Relaxed surfaces of Nd5AsS4 (I4/m)

Miller indices refer to the conventional cell with roughly a = 9.2 Å, c = 5.8 Å. A slab's termination, or an adsorbate's site, needn't be the most stable one. Unless it was free, the lattice is the bulk crystal's, which may come from another functional.

A (001) slab (3 As, 15 Nd and 12 S atoms), relaxed in RPBE:
30
Lattice="9.2794 0 0 0 9.2794 0 0 0 21.385" pbc="T T F"
As 4.64 4.64 7.523
S 6.505 0.931 7.655
S 0.931 2.775 7.655
S 8.348 6.505 7.655
S 2.775 8.348 7.655
Nd 0 0 7.899
Nd 3.716 1.865 7.958
Nd 7.415 3.716 7.958
Nd 1.865 5.564 7.958
Nd 5.564 7.415 7.958
As 0 0 10.692
Nd 6.46 0.941 10.692
S 3.695 1.864 10.692
Nd 0.941 2.819 10.692
S 7.415 3.695 10.692
Nd 4.64 4.64 10.692
S 1.864 5.585 10.692
Nd 8.338 6.46 10.692
S 5.585 7.415 10.692
Nd 2.819 8.338 10.692
Nd 3.716 1.865 13.427
Nd 7.415 3.716 13.427
Nd 1.865 5.564 13.427
Nd 5.564 7.415 13.427
Nd 0 0 13.486
S 6.505 0.931 13.73
S 0.931 2.775 13.73
S 8.348 6.505 13.73
S 2.775 8.348 13.73
As 4.64 4.64 13.862

A (001) slab with N added as an adsorbate (3 As, 1 N, 15 Nd and 12 S atoms), relaxed in RPBE with the first 20 atoms held:
31
Lattice="9.2794 0 0 0 9.2794 0 0 0 21.385" pbc="T T F"
As 4.64 4.64 6.273
S 6.505 0.931 6.405
S 0.931 2.775 6.405
S 8.348 6.505 6.405
S 2.775 8.348 6.405
Nd 0 0 6.649
Nd 3.716 1.865 6.708
Nd 7.415 3.716 6.708
Nd 1.865 5.564 6.708
Nd 5.564 7.415 6.708
As 0 0 9.442
Nd 6.46 0.941 9.442
S 3.695 1.864 9.442
Nd 0.941 2.819 9.442
S 7.415 3.695 9.442
Nd 4.64 4.64 9.442
S 1.864 5.585 9.442
Nd 8.338 6.46 9.442
S 5.585 7.415 9.442
Nd 2.819 8.338 9.442
Nd 7.476 3.717 12.168
Nd 5.613 7.509 12.171
Nd 9.267 9.233 12.236
Nd 1.965 5.438 12.336
Nd 3.675 2.034 12.356
S 0.801 2.666 12.389
S 2.8 8.383 12.45
S 6.509 0.959 12.487
S 8.402 6.487 12.462
As 4.817 4.755 12.641
N 3.311 3.989 13.514

A (310) slab (3 As, 15 Nd and 12 S atoms), relaxed in RPBE:
30
Lattice="5.865 0 0 2.9325 14.6721 0 0 0 21.4123" pbc="T T F"
As 2.932 2.942 7.492
S 2.933 8.809 7.644
S 5.865 11.716 7.636
S 5.865 5.905 7.709
S 2.933 14.651 7.679
Nd 5.865 2.945 7.935
Nd 2.933 11.727 7.907
Nd 2.933 0.007 7.951
Nd 2.932 5.868 7.975
Nd 5.865 8.807 8.017
S 2.933 0.008 10.678
Nd 5.865 0.03 10.709
Nd 2.932 2.928 10.678
S 5.865 2.955 10.692
S 2.932 5.848 10.721
Nd 5.865 5.875 10.734
Nd 2.932 8.774 10.703
S 5.864 8.796 10.734
As 2.932 11.738 10.706
Nd 5.865 11.738 10.706
Nd 5.866 2.935 13.438
Nd 5.865 14.668 13.395
Nd 2.932 5.858 13.478
Nd 5.864 8.796 13.461
Nd 2.932 11.749 13.505
S 2.933 2.898 13.704
S 2.932 8.824 13.734
S 5.865 11.759 13.776
S 2.932 14.666 13.768
As 5.865 5.862 13.921

A (310) slab with N added as an adsorbate (3 As, 1 N, 15 Nd and 12 S atoms), relaxed in RPBE with the first 20 atoms held:
31
Lattice="5.865 0 0 2.9325 14.6721 0 0 0 21.4123" pbc="T T F"
As 2.932 2.942 6.242
S 2.933 8.809 6.394
S 5.865 11.716 6.386
S 2.933 14.651 6.429
S 5.865 5.905 6.459
Nd 2.933 0.007 6.701
Nd 5.865 2.945 6.685
Nd 2.932 5.868 6.725
Nd 2.933 11.727 6.657
Nd 5.865 8.807 6.767
S 2.933 0.008 9.428
Nd 2.932 2.928 9.428
S 5.865 2.955 9.442
Nd 5.865 0.03 9.459
S 2.932 5.848 9.471
Nd 5.865 5.875 9.484
Nd 2.932 8.774 9.453
S 5.864 8.796 9.484
As 2.932 11.738 9.456
Nd 5.865 11.738 9.456
Nd 5.887 2.81 12.182
Nd 5.857 14.663 12.156
Nd 2.889 11.775 12.26
S 2.975 2.885 12.436
Nd 3.194 5.936 12.393
Nd 5.757 8.676 12.375
S 2.794 8.933 12.392
S 5.822 11.739 12.5
S 2.929 14.638 12.507
As 6.125 5.703 12.653
N 4.922 6.898 13.529
